Relaxed structures from a DFT study of these cases:
- the reaction Hf(acac)3* + Hacac(g) → Hf(acac)4* + H* (on O) at a top Hf atom (originally bonded to 6 O) on bare monoclinic HfO2(-111)
- a top Hf atom (originally bonded to 6 O) carrying 4 acac (the surface has 4 H on its O atoms) on bare monoclinic HfO2(-111)
- a top Hf atom (originally bonded to 6 O) carrying 3 acac (the surface has 3 H on its O atoms) on bare monoclinic HfO2(-111)
- the etch reaction HfO2(s) + 4 Hacac(g) → Hf(acac)4(g) + 2 H2O(g) of bulk HfO2 (P21/c)
- the reaction Hf* + 4 Hacac(g) → Hf vacancy holding 4 H + Hf(acac)4(g) at a top Hf atom (originally bonded to 6 O) on bare monoclinic HfO2(-111)
- the reaction Hf(acac)4* + 4 H* (on O) → Hf vacancy holding 4 H + Hf(acac)4(g) at a top Hf atom (originally bonded to 6 O) on bare monoclinic HfO2(-111)

They can include metastable forms and reference structures, such as a clean host or a free molecule. Learned potentials proposed many of the starting structures, and made any amorphous part.

A slab (C20H32Hf36O80), relaxed in r2SCAN+rVV10 with the first 36 atoms held:
168
Lattice="11.8704 0 0 -4.9449 11.0328 0 0 0 27.5" pbc="T T F"
O 7.925 3.174 6
O 2.319 6.852 6
O -3.286 10.529 6
O 10.59 0.415 6.448
O 4.985 4.093 6.448
O -0.62 7.771 6.448
O 4.385 0.5 6.553
O -1.22 4.177 6.553
O 5.045 7.855 6.553
O 8.164 0.628 6.949
Hf 9.442 2.306 6.904
O 2.559 4.306 6.949
Hf 3.837 5.984 6.904
O -3.046 7.983 6.949
Hf -1.768 9.662 6.904
O 1.771 1.988 7.136
O 8.036 5.665 7.136
O 2.431 9.343 7.136
Hf 3.791 2.556 7.16
Hf -1.815 6.234 7.16
Hf 4.451 9.911 7.16
Hf 6.25 0.095 7.445
Hf 0.579 0.316 7.425
Hf 0.645 3.773 7.445
Hf 6.844 3.994 7.425
Hf 6.91 7.45 7.445
Hf 1.239 7.671 7.425
O 5.826 2.099 7.943
O 0.221 5.776 7.943
O 6.486 9.454 7.943
O -0.571 2.208 8.154
O 5.695 5.886 8.154
O 0.089 9.564 8.154
O 8.513 3.061 8.492
O 2.908 6.738 8.492
O -2.697 10.416 8.492
O 3.736 2.897 9.125
O -1.859 6.599 9.127
O 4.397 10.279 9.136
O 6.648 0.182 9.502
O 1.034 3.849 9.491
O 7.297 7.546 9.493
O 0.233 0.271 9.724
O 6.486 3.934 9.748
O 0.895 7.631 9.731
Hf 5.508 2.009 10.042
Hf -0.127 5.701 10.023
Hf 6.137 9.391 10.056
O 4.203 0.43 10.162
O -1.39 4.107 10.186
Hf 5.982 5.917 10.244
O 4.87 7.779 10.155
Hf -0.293 2.236 10.251
Hf 0.385 9.615 10.267
Hf 8.533 3.538 10.532
Hf 2.938 7.228 10.481
Hf -2.675 10.879 10.501
O 9.66 1.688 10.623
O 4.044 5.336 10.59
O -1.544 9.039 10.608
Hf 2.767 3.754 10.717
Hf -2.853 7.471 10.736
Hf 8.39 0.093 10.799
O 8.045 5.545 11
O 1.73 1.837 11.086
O 2.426 9.199 11.068
O 7.222 1.916 11.308
O 1.615 5.597 11.266
O -3.975 9.297 11.279
O 4.443 2.805 11.627
O -1.089 6.549 11.629
O 5.143 10.193 11.655
O 6.062 6.443 12.229
O -0.214 2.755 12.287
O 0.459 10.214 12.257
O 8.774 3.659 12.636
O 3.291 7.215 12.568
H -1.059 3.014 12.691
O -2.362 10.953 12.651
O 2.413 3.706 12.838
O -3.155 7.393 12.832
O 8.064 0.049 12.91
Hf 7.688 5.461 13.235
Hf 1.434 1.747 13.288
O 6.375 3.877 13.347
Hf 2.089 5.71 13.292
Hf 2.106 9.193 13.315
Hf 7.644 2.128 13.433
Hf -3.563 9.395 13.441
O 0.202 0.147 13.5
Hf -1.078 7.009 13.549
O 0.929 7.499 13.483
Hf 4.454 3.242 13.57
O 6.383 8.769 13.747
Hf 5.159 10.483 13.713
Hf 5.111 7.14 13.808
O 5.721 1.555 13.922
Hf -0.475 10.887 13.856
O 0.213 5.314 14.133
O -1.53 8.939 14.071
O 9.557 1.442 14.174
O 3.897 5.288 14.226
O 3.26 1.7 14.329
H 0.027 4.375 14.327
O 3.902 8.921 14.313
O -2.407 5.696 14.496
H 10.142 2.003 14.698
O 6.594 6.204 14.741
O 1.019 9.963 14.774
O 0.448 2.629 14.887
H -2.088 4.943 15.014
O 8.068 3.147 15.395
O -3.494 9.824 15.599
H 5.657 4.453 15.901
O 5.574 10.594 15.916
H 3.109 6.592 16.081
H 5.654 2.671 16.175
H 1.457 7.186 16.18
H -3.108 7.386 16.151
H 6.417 8.046 16.168
C 7.524 3.673 16.4
H 4.667 8.117 16.379
C 6.033 3.632 16.531
C -2.705 9.477 16.519
O 1.548 4.585 16.648
O -1.357 4.093 16.709
Hf 0.365 2.836 16.783
C 2.293 6.808 16.778
H -1.489 7.745 16.818
C -2.549 8.018 16.84
C 5.622 8.391 16.833
C 5.646 9.884 16.944
O 1.726 1.318 16.993
C -1.947 10.394 17.286
C 8.253 4.333 17.423
C 1.913 5.526 17.434
C 2.749 0.715 17.46
H 2.603 7.579 17.481
H 5.702 3.811 17.553
C 9.622 4.476 17.564
O 10.84 1.664 17.72
H 5.715 7.893 17.797
H 3.771 2.53 17.877
H -2.902 7.834 17.86
H -1.134 9.974 17.867
H 7.655 4.754 18.221
C 3.674 1.535 18.312
C 5.709 10.419 18.261
H 4.657 1.076 18.417
C 10.724 0.721 18.588
H -0.936 5.825 18.579
C -1.724 5.11 18.821
C 1.976 5.39 18.822
O 0.985 3.257 18.899
H 5.658 9.713 19.079
H 3.226 1.657 19.302
H -1.269 4.327 19.436
H -2.506 5.6 19.397
H 2.369 6.212 19.403
C 1.544 4.235 19.482
C 10.645 1.161 20.02
H 9.788 1.832 20.132
H -0.331 1.737 20.265
H 10.537 0.323 20.707
C 1.703 4.117 20.971
H 2.272 3.213 21.2
H 0.718 3.995 21.429
H 2.201 4.979 21.409

A slab (C20H32Hf36O80), relaxed in r2SCAN+rVV10 with the first 36 atoms held:
168
Lattice="11.8704 0 0 -4.9449 11.0328 0 0 0 27.5" pbc="T T F"
O 7.925 3.174 6
O 2.319 6.852 6
O -3.286 10.529 6
O 10.59 0.415 6.448
O 4.985 4.093 6.448
O -0.62 7.771 6.448
O 4.385 0.5 6.553
O -1.22 4.177 6.553
O 5.045 7.855 6.553
O 8.164 0.628 6.949
Hf 9.442 2.306 6.904
O 2.559 4.306 6.949
Hf 3.837 5.984 6.904
O -3.046 7.983 6.949
Hf -1.768 9.662 6.904
O 1.771 1.988 7.136
O 8.036 5.665 7.136
O 2.431 9.343 7.136
Hf 3.791 2.556 7.16
Hf -1.815 6.234 7.16
Hf 4.451 9.911 7.16
Hf 6.25 0.095 7.445
Hf 0.579 0.316 7.425
Hf 0.645 3.773 7.445
Hf 6.844 3.994 7.425
Hf 6.91 7.45 7.445
Hf 1.239 7.671 7.425
O 5.826 2.099 7.943
O 0.221 5.776 7.943
O 6.486 9.454 7.943
O -0.571 2.208 8.154
O 5.695 5.886 8.154
O 0.089 9.564 8.154
O 8.513 3.061 8.492
O 2.908 6.738 8.492
O -2.697 10.416 8.492
O 3.736 2.897 9.125
O -1.859 6.599 9.126
O 4.397 10.279 9.136
O 6.648 0.182 9.502
O 1.035 3.849 9.491
O 7.297 7.546 9.492
O 0.233 0.272 9.724
O 6.486 3.934 9.748
O 0.895 7.632 9.73
Hf 5.508 2.009 10.042
Hf -0.127 5.701 10.023
Hf 6.137 9.391 10.056
O 4.203 0.43 10.162
O -1.39 4.107 10.186
Hf 5.982 5.917 10.245
O 4.87 7.779 10.154
Hf -0.293 2.236 10.251
Hf 0.385 9.615 10.267
Hf 8.533 3.539 10.532
Hf 2.938 7.228 10.481
Hf -2.675 10.879 10.501
O 9.661 1.688 10.624
O 4.045 5.336 10.591
O -1.544 9.04 10.608
Hf 2.767 3.754 10.717
Hf -2.852 7.471 10.736
Hf 8.39 0.093 10.798
O 8.045 5.545 11
O 1.73 1.838 11.085
O 2.426 9.199 11.068
O 7.223 1.917 11.308
O 1.615 5.597 11.266
O -3.975 9.297 11.279
O 4.443 2.804 11.627
O -1.089 6.55 11.629
O 5.143 10.193 11.656
O 6.063 6.446 12.229
O -0.214 2.755 12.288
O 0.46 10.214 12.256
O 8.776 3.659 12.636
O 3.291 7.216 12.568
H -1.059 3.012 12.692
O -2.361 10.954 12.65
O 2.413 3.707 12.838
O -3.155 7.394 12.832
O 8.064 0.049 12.909
Hf 7.689 5.461 13.236
Hf 1.435 1.747 13.289
O 6.375 3.878 13.342
Hf 2.089 5.71 13.292
Hf 2.107 9.194 13.314
Hf 7.645 2.128 13.432
Hf -3.562 9.396 13.441
O 0.202 0.148 13.498
Hf -1.078 7.009 13.549
O 0.929 7.5 13.483
Hf 4.455 3.243 13.569
Hf 5.16 10.484 13.713
Hf 5.112 7.141 13.808
O 6.385 8.77 13.751
O 5.723 1.556 13.922
Hf -0.475 10.888 13.855
O 0.212 5.314 14.13
O -1.53 8.939 14.072
O 9.554 1.441 14.179
O 3.898 5.289 14.225
O 3.262 1.7 14.328
H 0.026 4.374 14.324
O 3.903 8.922 14.312
O -2.406 5.697 14.497
H 10.135 2 14.708
O 6.594 6.204 14.741
O 1.019 9.964 14.773
O 0.454 2.63 14.889
H -2.088 4.943 15.014
O 8.068 3.153 15.392
O -3.487 9.844 15.596
H 5.653 4.448 15.903
O 5.576 10.597 15.918
H 3.095 6.612 16.069
H -3.145 7.398 16.144
H 5.656 2.666 16.178
H 1.443 7.203 16.168
H 6.404 8.038 16.172
C 7.524 3.673 16.401
H 4.654 8.131 16.377
C 6.032 3.629 16.533
C -2.72 9.483 16.528
O 1.547 4.599 16.644
O -1.356 4.089 16.711
Hf 0.375 2.844 16.785
C 2.28 6.828 16.766
H -1.523 7.736 16.813
C -2.58 8.02 16.838
C 5.611 8.392 16.833
C 5.652 9.886 16.945
O 1.74 1.331 17.001
C -1.969 10.387 17.318
C 8.254 4.331 17.424
C 1.904 5.546 17.426
C 2.744 0.712 17.488
H 2.588 7.601 17.466
H 5.702 3.808 17.555
C 9.623 4.472 17.566
O 10.858 1.665 17.729
H 5.696 7.893 17.798
H 3.785 2.51 17.926
H -2.934 7.83 17.856
H -1.175 9.955 17.913
H 7.656 4.751 18.223
C 5.735 10.417 18.262
C 3.665 1.517 18.36
H 4.637 1.042 18.484
C 10.756 0.718 18.594
H -0.941 5.826 18.582
C -1.724 5.105 18.823
C 1.964 5.417 18.815
O 0.996 3.274 18.899
H 5.694 9.709 19.079
H 3.198 1.648 19.34
H -1.263 4.324 19.435
H 9.363 5.589 19.402
H 2.348 6.246 19.393
C 1.543 4.26 19.479
C 10.7 1.15 20.03
H 9.847 1.823 20.159
H -0.271 1.723 20.262
H 10.601 0.309 20.713
C 1.704 4.151 20.968
H 2.302 3.266 21.199
H 0.723 3.997 21.426
H 2.174 5.029 21.406
